Relaxed structures from a DFT study of Al at the Σ7 (321)[-111] symmetric tilt grain boundary in fcc Rh

They can include metastable forms and reference structures, such as a clean host or a free molecule. Learned potentials proposed many of the starting structures, and made any amorphous part.

A slab (Rh144, net moment 12.7 μB), relaxed in r2SCAN with the first 24 atoms held:
144
Lattice="8.7772 -4.1051 0 2.1943 8.2103 0 0 0 36.84" pbc="T T F"
Rh 3.808 -0.15 16.514
Rh 1.614 3.955 16.514
Rh 8.196 3.955 16.514
Rh 6.025 -1.67 17.04
Rh 3.83 2.435 17.04
Rh 10.413 2.435 17.04
Rh 8.342 -2.913 17.57
Rh 6.148 1.192 17.57
Rh 3.953 5.297 17.57
Rh 1.571 -0.426 17.893
Rh 8.153 -0.427 17.893
Rh 5.959 3.678 17.893
Rh 4.862 -0.426 18.942
Rh 2.667 3.678 18.942
Rh 9.25 3.678 18.942
Rh 2.856 1.192 19.265
Rh 9.439 1.192 19.265
Rh 7.245 5.297 19.265
Rh 9.316 -1.67 19.795
Rh 7.122 2.435 19.795
Rh 4.927 6.54 19.795
Rh 0.517 -0.15 20.321
Rh 7.099 -0.15 20.321
Rh 4.905 3.955 20.321
Rh 1.695 0.467 6.492
Rh 8.278 0.467 6.492
Rh 6.084 4.572 6.492
Rh 3.845 -1.025 6.951
Rh 1.651 3.08 6.951
Rh 8.234 3.08 6.951
Rh 6.036 -2.502 7.415
Rh 3.842 1.603 7.415
Rh 1.647 5.708 7.415
Rh 6.041 0.14 7.868
Rh 3.847 4.246 7.868
Rh 10.429 4.246 7.868
Rh 8.212 -1.348 8.345
Rh 6.018 2.757 8.345
Rh 3.824 6.862 8.345
Rh 1.634 1.313 8.911
Rh 8.217 1.313 8.911
Rh 6.023 5.418 8.911
Rh 3.848 -0.136 9.418
Rh 1.654 3.969 9.418
Rh 8.236 3.969 9.418
Rh 6.046 -1.597 9.921
Rh 3.852 2.508 9.921
Rh 10.435 2.508 9.921
Rh 8.236 -3.061 10.416
Rh 6.042 1.044 10.416
Rh 3.848 5.15 10.416
Rh 1.641 -0.427 10.938
Rh 8.224 -0.427 10.938
Rh 6.029 3.678 10.938
Rh 1.641 2.211 11.424
Rh 8.224 2.211 11.424
Rh 6.03 6.316 11.424
Rh 3.841 0.739 11.919
Rh 1.647 4.844 11.919
Rh 8.23 4.844 11.919
Rh 6.028 -0.746 12.453
Rh 3.834 3.36 12.453
Rh 10.416 3.36 12.453
Rh 8.233 -2.212 12.944
Rh 6.039 1.893 12.944
Rh 3.845 5.998 12.944
Rh 1.651 0.436 13.453
Rh 8.234 0.436 13.453
Rh 6.04 4.541 13.453
Rh 3.846 -1.023 13.972
Rh 1.651 3.083 13.972
Rh 8.234 3.082 13.972
Rh 6.037 -2.488 14.482
Rh 3.843 1.617 14.482
Rh 1.648 5.722 14.482
Rh 6.023 0.141 15.004
Rh 3.829 4.246 15.004
Rh 10.412 4.246 15.004
Rh 8.221 -1.332 15.466
Rh 6.026 2.773 15.466
Rh 3.832 6.878 15.466
Rh 1.653 1.333 15.987
Rh 8.236 1.333 15.987
Rh 6.041 5.438 15.987
Rh 7.139 -2.773 20.848
Rh 4.945 1.333 20.848
Rh 2.75 5.438 20.848
Rh 4.93 -1.332 21.369
Rh 2.735 2.773 21.369
Rh 9.318 2.773 21.369
Rh 2.733 0.141 21.831
Rh 9.315 0.14 21.831
Rh 7.121 4.246 21.832
Rh 0.552 1.617 22.353
Rh 7.135 1.616 22.353
Rh 4.941 5.722 22.353
Rh 7.138 -1.023 22.863
Rh 4.944 3.082 22.863
Rh 2.749 7.188 22.863
Rh 4.944 0.436 23.382
Rh 2.749 4.541 23.382
Rh 9.332 4.541 23.382
Rh 4.944 -2.213 23.891
Rh 2.75 1.893 23.891
Rh 9.332 1.892 23.891
Rh 2.738 -0.745 24.381
Rh 9.321 -0.746 24.382
Rh 7.126 3.359 24.382
Rh 0.551 0.739 24.916
Rh 7.134 0.738 24.916
Rh 4.94 4.844 24.916
Rh 7.129 -1.894 25.411
Rh 4.934 2.211 25.411
Rh 2.74 6.316 25.411
Rh 4.935 -0.428 25.897
Rh 2.74 3.678 25.896
Rh 9.323 3.677 25.897
Rh 2.753 1.044 26.419
Rh 9.336 1.043 26.419
Rh 7.142 5.149 26.419
Rh 9.34 -1.597 26.914
Rh 7.146 2.507 26.914
Rh 4.952 6.612 26.913
Rh 0.56 -0.137 27.417
Rh 7.142 -0.137 27.418
Rh 4.948 3.968 27.417
Rh 7.124 -2.792 27.924
Rh 4.929 1.313 27.925
Rh 2.735 5.418 27.924
Rh 4.925 -1.349 28.49
Rh 2.73 2.757 28.489
Rh 9.313 2.756 28.49
Rh 2.753 0.14 28.967
Rh 9.336 0.141 28.969
Rh 7.141 4.245 28.967
Rh 0.554 1.602 29.421
Rh 7.137 1.602 29.421
Rh 4.943 5.707 29.421
Rh 7.141 -1.025 29.885
Rh 4.946 3.079 29.885
Rh 2.75 7.184 29.885
Rh 4.991 0.466 30.342
Rh 2.796 4.574 30.344
Rh 9.378 4.572 30.342

A slab (Rh144), relaxed in r2SCAN with the first 24 atoms held:
144
Lattice="8.7772 -4.1051 0 2.1943 8.2103 0 0 0 36.84" pbc="T T F"
Rh 3.808 -0.15 16.514
Rh 1.613 3.955 16.514
Rh 8.196 3.955 16.514
Rh 6.025 -1.67 17.04
Rh 3.83 2.435 17.04
Rh 10.413 2.435 17.04
Rh 8.342 -2.913 17.57
Rh 6.148 1.192 17.57
Rh 3.953 5.297 17.57
Rh 1.57 -0.427 17.892
Rh 8.153 -0.427 17.892
Rh 5.959 3.679 17.892
Rh 4.862 -0.427 18.943
Rh 2.667 3.679 18.943
Rh 9.25 3.679 18.943
Rh 2.856 1.192 19.265
Rh 9.439 1.192 19.265
Rh 7.245 5.297 19.265
Rh 9.316 -1.67 19.795
Rh 7.122 2.435 19.795
Rh 4.927 6.54 19.795
Rh 0.516 -0.15 20.321
Rh 7.099 -0.15 20.321
Rh 4.905 3.955 20.321
Rh 1.693 0.468 6.492
Rh 8.276 0.467 6.492
Rh 6.082 4.573 6.491
Rh 3.843 -1.024 6.95
Rh 1.649 3.081 6.951
Rh 8.232 3.081 6.95
Rh 6.034 -2.502 7.414
Rh 3.84 1.603 7.414
Rh 1.646 5.709 7.414
Rh 6.039 0.141 7.868
Rh 3.845 4.246 7.868
Rh 10.427 4.247 7.868
Rh 8.211 -1.348 8.344
Rh 6.016 2.758 8.344
Rh 3.822 6.863 8.345
Rh 1.632 1.314 8.911
Rh 8.215 1.314 8.91
Rh 6.021 5.419 8.91
Rh 3.846 -0.136 9.418
Rh 1.652 3.969 9.418
Rh 8.234 3.969 9.418
Rh 6.044 -1.597 9.921
Rh 3.85 2.509 9.921
Rh 10.433 2.509 9.921
Rh 8.235 -3.06 10.416
Rh 6.04 1.045 10.416
Rh 3.846 5.15 10.416
Rh 1.639 -0.427 10.938
Rh 8.222 -0.427 10.938
Rh 6.028 3.678 10.938
Rh 1.639 2.212 11.424
Rh 8.222 2.212 11.424
Rh 6.028 6.317 11.424
Rh 3.84 0.739 11.919
Rh 1.645 4.844 11.919
Rh 8.228 4.844 11.919
Rh 6.027 -0.745 12.453
Rh 3.832 3.36 12.453
Rh 10.415 3.36 12.453
Rh 8.232 -2.212 12.944
Rh 6.038 1.893 12.944
Rh 3.844 5.999 12.944
Rh 1.65 0.437 13.453
Rh 8.233 0.436 13.453
Rh 6.039 4.541 13.453
Rh 3.845 -1.022 13.972
Rh 1.651 3.083 13.972
Rh 8.233 3.083 13.972
Rh 6.036 -2.488 14.482
Rh 3.842 1.617 14.482
Rh 1.648 5.722 14.482
Rh 6.023 0.141 15.004
Rh 3.829 4.246 15.004
Rh 10.412 4.246 15.004
Rh 8.22 -1.332 15.466
Rh 6.026 2.773 15.466
Rh 3.832 6.878 15.466
Rh 1.653 1.333 15.987
Rh 8.235 1.333 15.987
Rh 6.041 5.438 15.987
Rh 7.138 -2.772 20.848
Rh 4.944 1.333 20.848
Rh 2.75 5.438 20.848
Rh 4.93 -1.332 21.369
Rh 2.735 2.773 21.369
Rh 9.318 2.773 21.369
Rh 2.732 0.14 21.831
Rh 9.315 0.14 21.831
Rh 7.121 4.246 21.831
Rh 0.551 1.616 22.353
Rh 7.134 1.616 22.353
Rh 4.94 5.722 22.353
Rh 7.137 -1.023 22.863
Rh 4.943 3.082 22.863
Rh 2.749 7.187 22.863
Rh 4.943 0.436 23.382
Rh 2.748 4.541 23.382
Rh 9.331 4.541 23.382
Rh 4.943 -2.212 23.891
Rh 2.748 1.893 23.891
Rh 9.331 1.893 23.891
Rh 2.737 -0.746 24.381
Rh 9.32 -0.746 24.382
Rh 7.125 3.359 24.382
Rh 0.55 0.738 24.916
Rh 7.133 0.738 24.916
Rh 4.939 4.844 24.916
Rh 7.127 -1.894 25.411
Rh 4.933 2.211 25.411
Rh 2.739 6.316 25.411
Rh 4.933 -0.428 25.897
Rh 2.739 3.677 25.897
Rh 9.322 3.677 25.897
Rh 2.751 1.044 26.419
Rh 9.334 1.044 26.419
Rh 7.14 5.149 26.419
Rh 9.338 -1.598 26.914
Rh 7.144 2.507 26.914
Rh 4.949 6.613 26.914
Rh 0.557 -0.137 27.417
Rh 7.14 -0.137 27.417
Rh 4.945 3.968 27.417
Rh 7.121 -2.792 27.925
Rh 4.926 1.313 27.925
Rh 2.732 5.418 27.924
Rh 4.922 -1.348 28.49
Rh 2.727 2.756 28.491
Rh 9.31 2.756 28.491
Rh 2.75 0.14 28.967
Rh 9.333 0.14 28.967
Rh 7.139 4.245 28.967
Rh 0.551 1.603 29.421
Rh 7.134 1.602 29.421
Rh 4.94 5.707 29.42
Rh 7.138 -1.025 29.884
Rh 4.943 3.08 29.884
Rh 2.749 7.184 29.884
Rh 4.987 0.466 30.343
Rh 2.793 4.573 30.343
Rh 9.376 4.571 30.343

A slab (AlRh143, net moment 2.7 μB), relaxed in r2SCAN with the first 24 atoms held:
144
Lattice="8.7772 -4.1051 0 2.1943 8.2103 0 0 0 36.84" pbc="T T F"
Rh 3.808 -0.15 16.514
Rh 1.614 3.955 16.514
Rh 8.196 3.955 16.514
Rh 6.025 -1.67 17.04
Rh 3.83 2.435 17.04
Rh 10.413 2.435 17.04
Rh 8.342 -2.913 17.57
Rh 6.148 1.192 17.57
Rh 3.953 5.297 17.57
Rh 1.571 -0.426 17.893
Rh 8.153 -0.427 17.893
Rh 5.959 3.678 17.893
Rh 4.862 -0.426 18.942
Rh 2.667 3.678 18.942
Rh 9.25 3.678 18.942
Rh 2.856 1.192 19.265
Rh 9.439 1.192 19.265
Rh 7.245 5.297 19.265
Rh 9.316 -1.67 19.795
Rh 7.122 2.435 19.795
Rh 4.927 6.54 19.795
Rh 0.517 -0.15 20.321
Rh 7.099 -0.15 20.321
Rh 4.905 3.955 20.321
Rh 1.695 0.467 6.492
Rh 8.278 0.467 6.492
Rh 6.083 4.572 6.492
Rh 3.845 -1.025 6.951
Rh 1.65 3.08 6.951
Rh 8.233 3.08 6.951
Rh 6.036 -2.502 7.414
Rh 3.841 1.603 7.415
Rh 1.647 5.708 7.415
Rh 6.041 0.141 7.868
Rh 3.846 4.246 7.868
Rh 10.429 4.246 7.868
Rh 8.212 -1.348 8.345
Rh 6.018 2.757 8.345
Rh 3.824 6.862 8.345
Rh 1.634 1.313 8.91
Rh 8.217 1.313 8.911
Rh 6.022 5.418 8.91
Rh 3.847 -0.136 9.418
Rh 1.653 3.969 9.418
Rh 8.236 3.969 9.418
Rh 6.046 -1.597 9.921
Rh 3.852 2.508 9.921
Rh 10.434 2.508 9.921
Rh 8.236 -3.061 10.416
Rh 6.042 1.045 10.416
Rh 3.847 5.15 10.416
Rh 1.641 -0.427 10.938
Rh 8.223 -0.427 10.938
Rh 6.029 3.678 10.938
Rh 1.641 2.211 11.424
Rh 8.224 2.211 11.424
Rh 6.029 6.316 11.424
Rh 3.841 0.739 11.919
Rh 1.647 4.844 11.919
Rh 8.229 4.844 11.919
Rh 6.028 -0.745 12.453
Rh 3.833 3.36 12.453
Rh 10.416 3.36 12.453
Rh 8.233 -2.212 12.944
Rh 6.039 1.893 12.944
Rh 3.845 5.998 12.944
Rh 1.651 0.436 13.453
Rh 8.234 0.436 13.453
Rh 6.039 4.541 13.453
Rh 3.846 -1.022 13.972
Rh 1.651 3.083 13.972
Rh 8.234 3.082 13.973
Rh 6.037 -2.489 14.482
Rh 3.842 1.617 14.482
Rh 1.648 5.722 14.482
Rh 6.023 0.141 15.004
Rh 3.829 4.246 15.003
Rh 10.412 4.246 15.004
Rh 8.22 -1.332 15.466
Rh 6.026 2.773 15.466
Rh 3.832 6.878 15.466
Rh 1.653 1.333 15.987
Rh 8.236 1.332 15.987
Rh 6.041 5.438 15.987
Rh 7.139 -2.772 20.849
Rh 4.944 1.333 20.846
Rh 2.751 5.438 20.849
Rh 4.93 -1.332 21.369
Rh 2.736 2.775 21.369
Rh 9.318 2.773 21.369
Rh 2.733 0.141 21.83
Rh 9.315 0.139 21.832
Rh 7.12 4.247 21.832
Rh 0.552 1.617 22.355
Rh 7.134 1.619 22.35
Rh 4.942 5.723 22.357
Rh 7.14 -1.022 22.863
Rh 4.942 3.083 22.863
Rh 2.749 7.188 22.864
Rh 4.943 0.439 23.378
Rh 2.747 4.539 23.381
Rh 9.329 4.541 23.383
Rh 4.943 -2.212 23.89
Rh 2.748 1.895 23.888
Rh 9.325 1.893 23.889
Rh 2.745 -0.739 24.385
Rh 9.322 -0.742 24.39
Rh 7.123 3.359 24.383
Rh 0.549 0.743 24.917
Rh 7.132 0.743 24.912
Rh 4.937 4.844 24.92
Rh 7.129 -1.898 25.405
Rh 4.928 2.212 25.417
Rh 2.74 6.329 25.372
Rh 4.941 -0.424 25.892
Rh 2.739 3.68 25.901
Rh 9.323 3.672 25.9
Rh 2.75 1.027 26.41
Rh 9.336 1.044 26.429
Rh 7.141 5.148 26.419
Rh 9.343 -1.587 26.922
Rh 7.145 2.503 26.919
Rh 4.951 6.61 26.916
Rh 0.563 -0.145 27.424
Rh 7.127 -0.145 27.405
Rh 4.942 3.971 27.432
Rh 7.13 -2.793 27.919
Rh 4.92 1.317 27.935
Rh 2.732 5.435 27.902
Rh 4.942 -1.337 28.474
Rh 2.736 2.757 28.484
Rh 9.31 2.758 28.485
Rh 2.743 0.122 28.979
Rh 9.349 0.14 29.006
Rh 7.133 4.251 28.974
Rh 0.553 1.618 29.419
Rh 7.147 1.592 29.42
Rh 4.96 5.71 29.425
Rh 7.137 -1.031 29.883
Rh 4.959 3.073 29.889
Rh 2.738 7.189 29.894
Al 2.844 4.564 30.226
Rh 4.991 0.454 30.342
Rh 9.369 4.574 30.338

A slab (AlRh143, net moment 0.5 μB), relaxed in r2SCAN with the first 24 atoms held:
144
Lattice="8.7772 -4.1051 0 2.1943 8.2103 0 0 0 36.84" pbc="T T F"
Rh 3.808 -0.15 16.514
Rh 1.614 3.955 16.514
Rh 8.196 3.955 16.514
Rh 6.025 -1.67 17.04
Rh 3.83 2.435 17.04
Rh 10.413 2.435 17.04
Rh 8.342 -2.913 17.57
Rh 6.148 1.192 17.57
Rh 3.953 5.297 17.57
Rh 1.571 -0.426 17.893
Rh 8.153 -0.427 17.893
Rh 5.959 3.678 17.893
Rh 4.862 -0.426 18.942
Rh 2.667 3.678 18.942
Rh 9.25 3.678 18.942
Rh 2.856 1.192 19.265
Rh 9.439 1.192 19.265
Rh 7.245 5.297 19.265
Rh 9.316 -1.67 19.795
Rh 7.122 2.435 19.795
Rh 4.927 6.54 19.795
Rh 0.517 -0.15 20.321
Rh 7.099 -0.15 20.321
Rh 4.905 3.955 20.321
Al 3.943 6.031 6.109
Rh 1.669 0.415 6.46
Rh 8.281 0.463 6.49
Rh 6.06 4.574 6.46
Rh 3.879 -1.015 6.934
Rh 1.643 3.077 6.933
Rh 8.257 3.076 6.949
Rh 1.68 5.726 7.314
Rh 6.024 -2.503 7.405
Rh 3.822 1.578 7.403
Rh 6.06 0.154 7.872
Rh 3.843 4.219 7.862
Rh 10.418 4.256 7.868
Rh 8.217 -1.341 8.345
Rh 6.021 2.757 8.327
Rh 3.826 6.903 8.442
Rh 1.636 1.321 8.9
Rh 8.223 1.316 8.915
Rh 6.029 5.409 8.897
Rh 3.855 -0.131 9.422
Rh 1.658 3.976 9.395
Rh 8.236 3.966 9.412
Rh 6.048 -1.596 9.917
Rh 3.852 2.494 9.927
Rh 10.433 2.505 9.916
Rh 8.238 -3.063 10.404
Rh 6.041 1.042 10.421
Rh 3.848 5.141 10.421
Rh 8.223 -0.427 10.935
Rh 6.027 3.674 10.932
Rh 1.643 -0.416 10.972
Rh 1.64 2.214 11.427
Rh 8.224 2.214 11.423
Rh 6.028 6.313 11.413
Rh 3.848 0.737 11.931
Rh 1.647 4.845 11.908
Rh 8.229 4.843 11.917
Rh 6.03 -0.748 12.454
Rh 3.835 3.36 12.455
Rh 10.416 3.364 12.457
Rh 8.232 -2.211 12.942
Rh 6.04 1.894 12.948
Rh 3.846 5.998 12.948
Rh 8.235 0.437 13.448
Rh 1.652 0.442 13.461
Rh 6.041 4.54 13.451
Rh 3.847 -1.025 13.97
Rh 1.651 3.083 13.967
Rh 8.234 3.083 13.973
Rh 6.037 -2.489 14.481
Rh 3.843 1.616 14.485
Rh 1.648 5.72 14.479
Rh 6.024 0.139 15.005
Rh 3.83 4.247 15.002
Rh 10.412 4.245 15.001
Rh 8.222 -1.33 15.466
Rh 6.026 2.773 15.468
Rh 3.832 6.878 15.466
Rh 1.653 1.333 15.989
Rh 8.235 1.333 15.985
Rh 6.042 5.438 15.986
Rh 7.138 -2.772 20.847
Rh 4.944 1.333 20.849
Rh 2.75 5.438 20.848
Rh 4.928 -1.331 21.369
Rh 2.737 2.774 21.369
Rh 9.32 2.775 21.367
Rh 2.732 0.142 21.832
Rh 9.316 0.142 21.829
Rh 7.12 4.247 21.83
Rh 0.553 1.617 22.347
Rh 7.135 1.618 22.35
Rh 4.941 5.726 22.355
Rh 7.137 -1.023 22.858
Rh 4.943 3.084 22.863
Rh 2.749 7.183 22.873
Rh 4.944 0.437 23.381
Rh 2.748 4.538 23.385
Rh 9.331 4.54 23.379
Rh 4.941 -2.211 23.89
Rh 2.748 1.895 23.891
Rh 9.328 1.888 23.888
Rh 2.738 -0.737 24.398
Rh 9.323 -0.744 24.379
Rh 7.125 3.36 24.379
Rh 0.551 0.742 24.917
Rh 7.132 0.74 24.909
Rh 4.939 4.848 24.912
Rh 7.13 -1.897 25.4
Rh 4.934 2.216 25.411
Rh 2.739 6.317 25.406
Rh 4.942 -0.424 25.899
Rh 2.743 3.685 25.905
Rh 9.324 3.675 25.887
Rh 2.751 1.04 26.417
Rh 9.34 1.046 26.421
Rh 7.14 5.149 26.414
Rh 9.341 -1.591 26.899
Rh 7.15 2.508 26.91
Rh 4.943 6.608 26.923
Rh 0.562 -0.146 27.412
Rh 7.124 -0.147 27.406
Rh 4.938 3.978 27.423
Rh 7.125 -2.799 27.913
Rh 4.923 1.316 27.917
Rh 2.728 5.395 27.996
Rh 4.92 -1.35 28.48
Rh 2.742 2.795 28.479
Rh 9.328 2.754 28.477
Rh 9.318 0.125 28.913
Rh 2.759 0.151 28.974
Rh 7.144 4.251 28.965
Rh 0.562 1.627 29.397
Rh 7.143 1.599 29.414
Rh 4.921 5.694 29.401
Rh 4.995 3.065 29.849
Rh 2.776 7.241 29.845
Rh 7.134 -1.028 29.873
Rh 4.994 0.465 30.33
Rh 9.385 4.584 30.332
